Relaxed structures from a DFT study of Al on W's site at the 1/2⟨111⟩ edge dislocation in W (Im-3m)

They can include metastable forms and reference structures, such as a clean host or a free molecule. Learned potentials proposed many of the starting structures, and made any amorphous part.

The defect in the dipole's cell (AlW608), relaxed in PBEsol with the first 428 atoms held:
609
Lattice="39.8148 0 0 0.4843 31.2347 -2.5757 0 0 7.7272" pbc="T T T"
W 19.298 15.622 -1.289
W 0.711 15.689 -1.291
W 3.355 15.82 -1.294
W 16.659 15.759 -1.286
W 6.01 15.929 -1.294
W 14.012 15.882 -1.284
W 8.679 15.984 -1.291
W 11.351 15.967 -1.287
W 3.272 20.339 -1.292
W 16.762 20.297 -1.286
W 5.967 20.417 -1.292
W 11.377 20.444 -1.288
W 14.076 20.389 -1.286
W 8.672 20.455 -1.29
W 3.152 24.807 -1.289
W 16.925 24.777 -1.291
W 5.909 24.88 -1.291
W 8.663 24.918 -1.29
W 11.415 24.911 -1.289
W 14.168 24.861 -1.289
W 19.92 29.047 -1.291
W 40.011 29.091 -1.287
W 3.028 29.21 -1.289
W 17.08 29.177 -1.29
W 5.849 29.31 -1.29
W 14.257 29.289 -1.29
W 8.653 29.368 -1.291
W 11.45 29.361 -1.29
W 5.374 9.097 -0.057
W 7.901 9.272 -0.063
W 0.574 0.068 -0.001
W 17.627 0.074 -0.002
W 3.426 0.197 -0.001
W 14.772 0.211 -0.003
W 6.273 0.311 -0.003
W 11.928 0.324 0
W 9.102 0.365 -0.002
W 26.237 4.12 -0.001
W 29.012 4.095 0
W 31.789 4.123 0.001
W 23.455 4.192 0
W 34.573 4.195 0
W 20.657 4.295 0.002
W 37.372 4.295 -0.003
W 0.37 4.408 -0.006
W 17.84 4.415 0.005
W 3.21 4.536 -0.01
W 14.991 4.553 0.006
W 6.105 4.687 -0.01
W 12.079 4.715 -0.001
W 9.093 4.819 0
W 23.569 8.638 -0.002
W 26.292 8.576 -0.002
W 29.019 8.553 -0.001
W 31.748 8.574 0.001
W 34.474 8.634 0.002
W 20.855 8.729 0.001
W 37.193 8.722 -0.002
W 18.154 8.838 0.008
W 39.901 8.827 -0.008
W 2.76 8.949 -0.023
W 15.489 8.968 0.026
W 10.375 9.293 0.041
W 37.052 13.234 0.002
W 21.007 13.252 -0.003
W 18.364 13.384 -0.001
W 39.701 13.363 0
W 2.523 13.502 -0.004
W 15.731 13.528 0.002
W 5.157 13.643 -0.005
W 7.801 13.742 -0.004
W 13.098 13.666 0.002
W 10.452 13.753 0
W 18.472 17.949 0.001
W 2.43 18.047 -0.005
W 5.097 18.148 -0.005
W 15.82 18.071 0.002
W 7.779 18.21 -0.003
W 10.468 18.217 0
W 13.151 18.166 0.002
W 18.644 22.481 -0.005
W 2.308 22.552 -0.002
W 5.031 22.632 -0.004
W 15.933 22.578 -0.001
W 7.758 22.681 -0.003
W 10.486 22.687 -0.001
W 13.212 22.651 0
W 18.875 26.91 -0.005
W 2.158 26.983 0
W 16.072 27.02 -0.002
W 4.952 27.076 -0.002
W 7.733 27.134 -0.003
W 10.508 27.145 -0.002
W 13.285 27.104 -0.001
W 21.919 31.124 0
W 36.119 31.087 -0.002
W 38.972 31.217 -0.001
W 12.895 9.13 0.063
W 7.845 6.914 1.249
W 25.276 1.925 1.288
W 28.078 1.872 1.288
W 30.875 1.887 1.288
W 22.458 2.027 1.288
W 33.685 1.962 1.288
W 36.509 2.071 1.286
W 19.623 2.152 1.289
W 39.346 2.193 1.285
W 2.385 2.325 1.284
W 16.77 2.29 1.288
W 13.895 2.44 1.286
W 5.261 2.468 1.286
W 8.141 2.579 1.282
W 11.014 2.568 1.288
W 28.098 6.325 1.287
W 30.85 6.332 1.288
W 22.591 6.436 1.289
W 25.346 6.362 1.287
W 33.605 6.383 1.288
W 19.829 6.534 1.292
W 36.365 6.465 1.286
W 17.058 6.646 1.3
W 39.13 6.564 1.281
W 2.091 6.674 1.271
W 4.908 6.789 1.259
W 14.248 6.765 1.31
W 11.331 6.902 1.325
W 25.418 10.831 1.284
W 28.12 10.79 1.286
W 30.826 10.796 1.288
W 33.528 10.847 1.29
W 22.728 10.913 1.284
W 36.219 10.936 1.29
W 20.054 11.022 1.287
W 38.894 11.047 1.287
W 17.401 11.149 1.293
W 1.731 11.175 1.279
W 4.355 11.326 1.27
W 14.775 11.3 1.302
W 6.958 11.479 1.267
W 9.565 11.543 1.288
W 12.173 11.461 1.306
W 20.178 15.576 1.285
W 1.592 15.734 1.284
W 17.539 15.714 1.289
W 14.896 15.844 1.292
W 4.239 15.86 1.281
W 12.24 15.945 1.29
W 6.899 15.955 1.283
W 9.57 15.986 1.287
W 1.483 20.271 1.284
W 17.653 20.261 1.288
W 4.169 20.369 1.283
W 6.868 20.435 1.285
W 12.278 20.431 1.289
W 14.973 20.361 1.29
W 9.574 20.457 1.287
W 1.309 24.746 1.289
W 17.845 24.745 1.283
W 4.072 24.835 1.286
W 15.086 24.836 1.286
W 6.828 24.898 1.285
W 9.58 24.921 1.286
W 12.332 24.899 1.287
W 20.871 29.001 1.285
W 1.141 29.131 1.288
W 18.025 29.135 1.285
W 3.97 29.246 1.286
W 6.786 29.336 1.285
W 12.383 29.343 1.285
W 15.196 29.255 1.286
W 9.586 29.374 1.285
W 3.644 8.994 2.544
W 6.228 9.16 2.504
W 8.746 9.3 2.54
W 18.579 0.028 2.575
W 1.525 0.112 2.575
W 4.377 0.238 2.574
W 15.724 0.166 2.573
W 7.218 0.338 2.571
W 12.874 0.291 2.574
W 10.042 0.362 2.574
W 27.163 4.106 2.575
W 29.937 4.099 2.576
W 32.716 4.143 2.576
W 24.384 4.164 2.575
W 35.505 4.226 2.575
W 21.591 4.258 2.577
W 38.308 4.331 2.572
W 1.313 4.449 2.568
W 18.781 4.373 2.579
W 15.946 4.505 2.583
W 4.167 4.583 2.566
W 7.089 4.737 2.574
W 13.058 4.661 2.581
W 10.076 4.81 2.566
W 24.476 8.614 2.573
W 27.2 8.563 2.574
W 29.928 8.555 2.576
W 32.656 8.59 2.577
W 21.758 8.696 2.575
W 35.381 8.661 2.577
W 19.052 8.8 2.581
W 38.098 8.755 2.572
W 0.982 8.865 2.564
W 16.375 8.921 2.593
W 13.754 9.07 2.625
W 11.222 9.255 2.642
W 21.891 13.211 2.572
W 19.244 13.339 2.574
W 37.936 13.276 2.577
W 0.766 13.408 2.574
W 16.608 13.479 2.577
W 3.401 13.55 2.571
W 13.976 13.623 2.578
W 6.037 13.683 2.571
W 11.336 13.732 2.577
W 8.685 13.758 2.573
W 19.353 17.905 2.576
W 0.66 17.966 2.572
W 16.705 18.033 2.577
W 3.317 18.084 2.57
W 14.043 18.138 2.578
W 5.99 18.174 2.571
W 8.675 18.219 2.573
W 11.364 18.205 2.576
W 16.838 22.548 2.574
W 3.215 22.581 2.572
W 14.12 22.63 2.576
W 5.939 22.653 2.572
W 8.667 22.688 2.573
W 11.395 22.68 2.575
W 19.814 26.871 2.57
W 40.102 26.911 2.577
W 3.09 27.016 2.574
W 17.005 26.986 2.572
W 5.88 27.1 2.573
W 8.658 27.144 2.573
W 11.433 27.137 2.574
W 14.212 27.08 2.574
W 22.871 31.078 2.576
W 37.07 31.13 2.574
W 20.015 31.216 2.575
W 3.022 6.712 3.841
W 5.87 6.835 3.829
W 5.223 11.382 3.842
W 7.826 11.514 3.846
W 26.212 1.9 3.864
W 29.01 1.869 3.864
W 31.81 1.906 3.864
W 23.399 1.989 3.863
W 34.625 1.996 3.863
W 20.57 2.109 3.864
W 37.454 2.111 3.861
W 0.48 2.236 3.86
W 17.724 2.243 3.864
W 3.342 2.372 3.86
W 14.856 2.39 3.862
W 6.223 2.512 3.862
W 11.973 2.532 3.86
W 9.099 2.584 3.859
W 26.263 6.345 3.862
W 29.015 6.322 3.863
W 31.768 6.345 3.864
W 23.51 6.408 3.863
W 34.524 6.407 3.863
W 20.75 6.499 3.866
W 37.286 6.497 3.86
W 0.238 6.599 3.854
W 17.984 6.607 3.872
W 15.193 6.724 3.884
W 8.96 6.919 3.85
W 12.319 6.864 3.899
W 26.318 10.813 3.861
W 29.022 10.786 3.862
W 31.728 10.808 3.864
W 23.624 10.882 3.859
W 34.427 10.874 3.866
W 20.943 10.983 3.861
W 37.113 10.971 3.865
W 18.283 11.105 3.866
W 39.78 11.088 3.86
W 2.609 11.222 3.852
W 15.648 11.246 3.874
W 13.041 11.413 3.883
W 10.437 11.53 3.874
W 39.646 15.643 3.862
W 18.419 15.668 3.863
W 2.473 15.778 3.858
W 15.778 15.802 3.867
W 5.124 15.897 3.857
W 13.127 15.916 3.867
W 7.788 15.974 3.86
W 10.46 15.981 3.864
W 18.542 20.222 3.863
W 2.377 20.306 3.859
W 15.868 20.331 3.865
W 5.068 20.395 3.859
W 7.77 20.447 3.861
W 13.178 20.412 3.865
W 10.476 20.453 3.863
W 18.767 24.71 3.857
W 2.231 24.778 3.863
W 16.005 24.808 3.861
W 4.99 24.859 3.861
W 7.746 24.911 3.861
W 10.498 24.919 3.862
W 13.25 24.882 3.862
W 39.063 29.049 3.864
W 18.971 29.092 3.86
W 2.086 29.171 3.863
W 16.137 29.217 3.861
W 4.91 29.28 3.861
W 13.319 29.319 3.861
W 7.72 29.356 3.861
W 10.518 29.371 3.861
W 16.676 0.12 5.149
W 5.325 0.277 5.149
W 13.822 0.253 5.149
W 8.161 0.356 5.148
W 36.438 4.259 5.149
W 39.246 4.369 5.146
W 2.259 4.491 5.142
W 5.133 4.634 5.141
W 11.078 4.768 5.137
W 25.384 8.593 5.149
W 39.001 8.79 5.146
W 1.873 8.905 5.135
W 4.513 9.043 5.108
W 7.064 9.223 5.073
W 22.777 13.173 5.147
W 20.125 13.295 5.148
W 1.645 13.455 5.149
W 4.278 13.598 5.146
W 6.918 13.717 5.147
W 1.544 18.008 5.147
W 4.206 18.118 5.146
W 6.884 18.195 5.147
W 17.742 22.515 5.148
W 4.122 22.608 5.147
W 6.848 22.669 5.148
W 17.939 26.949 5.147
W 6.806 27.119 5.148
W 9.583 27.148 5.149
W 15.141 27.052 5.149
W 39.438 0.025 5.15
W 2.475 0.155 5.151
W 10.984 0.347 5.151
W 25.311 4.14 5.151
W 28.088 4.098 5.151
W 30.863 4.108 5.152
W 22.524 4.224 5.152
W 33.644 4.167 5.151
W 19.72 4.334 5.154
W 16.896 4.459 5.158
W 14.028 4.606 5.156
W 8.095 4.783 5.159
W 28.11 8.556 5.15
W 30.838 8.562 5.152
W 33.565 8.611 5.153
W 22.663 8.666 5.15
W 36.287 8.69 5.151
W 19.952 8.763 5.154
W 17.263 8.878 5.163
W 14.616 9.017 5.187
W 12.057 9.2 5.225
W 9.556 9.3 5.156
W 38.819 13.319 5.152
W 17.486 13.431 5.151
W 14.854 13.577 5.154
W 12.218 13.703 5.154
W 9.568 13.762 5.15
W 17.589 17.992 5.153
W 14.932 18.106 5.154
W 9.572 18.221 5.15
W 12.259 18.189 5.153
W 1.403 22.52 5.151
W 15.027 22.606 5.151
W 9.577 22.69 5.15
W 12.304 22.668 5.151
W 1.223 26.947 5.152
W 4.022 27.047 5.15
W 12.358 27.123 5.15
W 23.822 31.034 5.152
W 20.968 31.17 5.151
W 38.021 31.173 5.15
W 27.145 1.883 6.44
W 29.943 1.875 6.44
W 32.746 1.932 6.439
W 24.338 1.955 6.439
W 35.567 2.032 6.438
W 21.515 2.067 6.44
W 18.675 2.197 6.44
W 38.399 2.151 6.436
W 1.431 2.28 6.436
W 15.814 2.339 6.439
W 4.301 2.42 6.437
W 12.933 2.49 6.436
W 7.182 2.55 6.436
W 10.057 2.582 6.439
W 27.181 6.332 6.438
W 29.933 6.325 6.439
W 24.428 6.383 6.439
W 32.686 6.362 6.44
W 35.444 6.435 6.438
W 21.671 6.467 6.441
W 38.208 6.53 6.435
W 1.163 6.636 6.426
W 18.907 6.569 6.446
W 3.961 6.749 6.413
W 6.849 6.882 6.393
W 27.219 10.799 6.437
W 29.924 10.788 6.439
W 32.629 10.825 6.441
W 21.835 10.947 6.436
W 24.52 10.855 6.435
W 35.324 10.903 6.442
W 38.005 11.008 6.439
W 0.849 11.131 6.433
W 19.167 11.063 6.44
W 16.523 11.196 6.447
W 3.483 11.273 6.424
W 6.089 11.435 6.417
W 8.694 11.537 6.429
W 16.128 6.685 6.456
W 13.293 6.811 6.466
W 10.273 6.922 6.451
W 13.906 11.357 6.457
W 11.304 11.501 6.455
W 29.908 19.703 -1.281
W 27.302 19.756 -1.309
W 32.518 19.799 -1.265
W 24.703 19.898 -1.31
W 35.117 19.966 -1.272
W 22.082 20.053 -1.299
W 37.748 20.111 -1.282
W 0.592 20.234 -1.29
W 19.433 20.182 -1.291
W 28.286 24.318 -1.323
W 25.299 24.439 -1.319
W 34.617 24.49 -1.261
W 22.468 24.559 -1.308
W 37.426 24.606 -1.275
W 0.386 24.713 -1.285
W 19.689 24.673 -1.297
W 28.535 28.659 -1.29
W 31.402 28.681 -1.284
W 25.659 28.76 -1.286
W 34.283 28.813 -1.288
W 22.779 28.906 -1.29
W 37.158 28.96 -1.287
W 31.714 24.346 -1.245
W 26.566 22.056 -0.092
W 29.024 13.023 -0.001
W 31.712 13.048 0.001
W 23.665 13.14 -0.004
W 26.337 13.057 -0.004
W 34.39 13.122 0.004
W 29.027 17.484 -0.002
W 31.681 17.523 0.004
W 26.388 17.553 -0.005
W 34.32 17.642 0.006
W 23.748 17.675 -0.006
W 21.115 17.816 -0.002
W 36.953 17.786 0.003
W 39.593 17.922 -0.002
W 29.066 21.954 -0.011
W 23.997 22.233 -0.037
W 34.086 22.193 0.045
W 36.721 22.337 0.021
W 21.341 22.367 -0.017
W 39.411 22.452 0.003
W 30.477 26.435 0.001
W 27.507 26.48 0.005
W 24.563 26.642 -0.007
W 33.443 26.598 0.008
W 36.327 26.748 0.008
W 21.698 26.785 -0.009
W 39.161 26.873 0.003
W 27.611 30.897 -0.001
W 30.434 30.883 0.001
W 24.771 30.993 0
W 33.266 30.96 0.002
W 31.538 21.999 0.108
W 26.28 24.392 1.246
W 25.471 15.333 1.283
W 28.136 15.264 1.284
W 30.808 15.269 1.289
W 33.472 15.345 1.292
W 22.82 15.446 1.283
W 36.124 15.463 1.291
W 38.766 15.598 1.287
W 28.187 19.736 1.283
W 30.783 19.715 1.3
W 25.571 19.842 1.264
W 33.381 19.854 1.311
W 22.96 20.006 1.274
W 35.99 20.02 1.301
W 20.317 20.14 1.282
W 38.633 20.154 1.291
W 29.483 24.276 1.306
W 32.704 24.396 1.323
W 23.404 24.52 1.265
W 35.563 24.528 1.311
W 20.613 24.637 1.276
W 38.355 24.644 1.297
W 26.618 28.717 1.288
W 29.491 28.65 1.288
W 32.361 28.718 1.29
W 23.736 28.857 1.286
W 35.244 28.864 1.289
W 38.111 29.004 1.289
W 27.409 22.02 2.486
W 24.874 22.182 2.523
W 27.232 13.04 2.573
W 29.92 13.025 2.576
W 24.554 13.109 2.571
W 32.606 13.068 2.578
W 35.279 13.158 2.579
W 27.263 17.514 2.57
W 29.914 17.479 2.577
W 24.626 17.631 2.569
W 32.564 17.553 2.583
W 35.197 17.69 2.581
W 21.993 17.77 2.572
W 37.831 17.833 2.576
Al 29.891 21.904 2.62
W 34.947 22.244 2.612
W 22.23 22.325 2.555
W 19.549 22.443 2.568
W 37.617 22.377 2.587
W 0.496 22.487 2.579
W 28.498 26.437 2.585
W 31.475 26.48 2.577
W 25.53 26.591 2.566
W 34.409 26.649 2.583
W 22.647 26.74 2.566
W 37.276 26.791 2.582
W 28.553 30.881 2.575
W 31.375 30.9 2.579
W 25.72 30.954 2.576
W 34.214 30.999 2.576
W 32.381 22.083 2.659
W 26.435 19.798 3.837
W 23.833 19.956 3.845
W 27.235 24.356 3.826
W 24.342 24.481 3.834
W 21.537 24.598 3.848
W 26.359 15.306 3.859
W 29.026 15.259 3.863
W 31.698 15.286 3.867
W 23.702 15.405 3.858
W 34.359 15.38 3.868
W 21.059 15.533 3.86
W 37.005 15.508 3.866
W 29.033 19.692 3.86
W 31.629 19.775 3.871
W 34.247 19.908 3.884
W 21.2 20.097 3.855
W 36.866 20.068 3.871
W 39.519 20.194 3.864
W 30.666 24.27 3.879
W 33.667 24.448 3.896
W 36.495 24.567 3.879
W 39.279 24.679 3.87
W 27.578 28.678 3.861
W 30.447 28.657 3.869
W 24.696 28.809 3.863
W 33.323 28.765 3.865
W 36.202 28.912 3.864
W 21.822 28.955 3.861
W 28.127 13.029 5.15
W 25.444 13.079 5.147
W 28.148 17.496 5.149
W 25.506 17.589 5.145
W 22.871 17.723 5.146
W 28.258 21.96 5.054
W 25.728 22.129 5.086
W 23.121 22.281 5.119
W 20.446 22.405 5.142
W 29.485 26.412 5.149
W 26.501 26.542 5.15
W 23.6 26.694 5.142
W 20.754 26.829 5.144
W 30.816 13.033 5.152
W 33.499 13.093 5.154
W 36.166 13.194 5.154
W 30.8 17.498 5.156
W 33.437 17.601 5.155
W 36.075 17.737 5.155
W 20.235 17.861 5.151
W 38.711 17.879 5.15
W 30.721 21.953 5.224
W 33.231 22.134 5.221
W 35.837 22.292 5.175
W 38.51 22.416 5.16
W 32.455 26.531 5.157
W 35.372 26.701 5.16
W 38.22 26.833 5.156
W 26.666 30.923 5.15
W 29.492 30.875 5.152
W 32.319 30.926 5.154
W 35.165 31.04 5.151
W 27.244 15.279 6.436
W 29.918 15.262 6.44
W 32.588 15.311 6.443
W 24.585 15.368 6.433
W 35.242 15.421 6.443
W 21.939 15.488 6.435
W 37.886 15.552 6.441
